Relaxed point defects in Ti5Bi3Al (P63/mcm)

Each is one defect in a periodic cell, named by the atoms that it adds and removes. Nearby atoms may have rearranged, and its site needn't be the most stable one. Unless it was free, the lattice is the bulk crystal's, which may come from another functional.

One interstitial O atom (Al6Bi18OTi30), relaxed in r2SCAN with the lattice free:
55
Lattice="8.5842 0.0434 5.6101 -4.2514 7.2582 5.6057 -4.3301 -7.3074 5.6105" pbc="T T T"
Al 0.017 -0.013 2.833
Bi -1.621 -2.861 4.217
Ti -2.26 -0.118 4.233
Ti 6.252 -0.012 4.193
Bi 3.274 0.068 4.222
Ti 1.042 2.093 4.195
Bi -1.846 2.685 4.239
Ti -3.087 5.293 4.228
Ti -3.134 -5.357 4.251
Ti 1.162 -1.96 4.258
Al 0.044 0.02 5.627
Al 8.565 0.038 5.625
Ti -4.334 2.423 5.682
Ti -0.214 4.805 5.67
Bi -2.602 -4.452 7.03
Bi 1.728 -2.815 7.02
Ti -1.071 -1.969 6.991
Bi -3.307 -0.077 7.049
Bi 5.279 0.04 7.007
Ti -1.155 1.939 7.017
Bi 1.674 2.846 7.018
Ti -5.432 -5.343 7.084
Ti 2.33 0.02 7.066
Bi -2.687 4.461 7.075
Ti 0.027 -4.827 8.413
Ti -4.5 -2.515 8.386
Al 0.041 -0.026 8.445
Ti -4.274 2.382 8.441
Ti 4.265 2.483 8.382
Ti 4.324 -2.409 8.458
Ti -0.013 4.837 8.467
Bi 2.666 -4.547 9.829
O -3.539 -3.294 9.848
Bi -1.157 -2.548 9.822
Ti 1.597 -1.855 9.796
Bi -5.269 -0.05 9.824
Ti -2.324 0.057 9.84
Bi 3.453 0.125 9.833
Ti 1.164 1.951 9.818
Bi -1.619 2.794 9.822
Bi 2.662 4.478 9.834
Ti -0.01 -4.82 11.221
Ti 4.299 -2.44 11.176
Al 0.05 -0.056 11.183
Ti -4.224 2.395 11.234
Ti 0.038 4.851 11.211
Bi 1.63 -2.804 12.601
Bi -3.349 -0.072 12.625
Ti -6.298 -0.013 12.617
Ti 2.315 0.015 12.61
Ti -1.144 1.861 12.594
Bi 1.649 2.802 12.64
Ti 3.146 5.338 12.637
Ti -1.145 -1.954 12.66
Al 0.024 -0.016 14.048
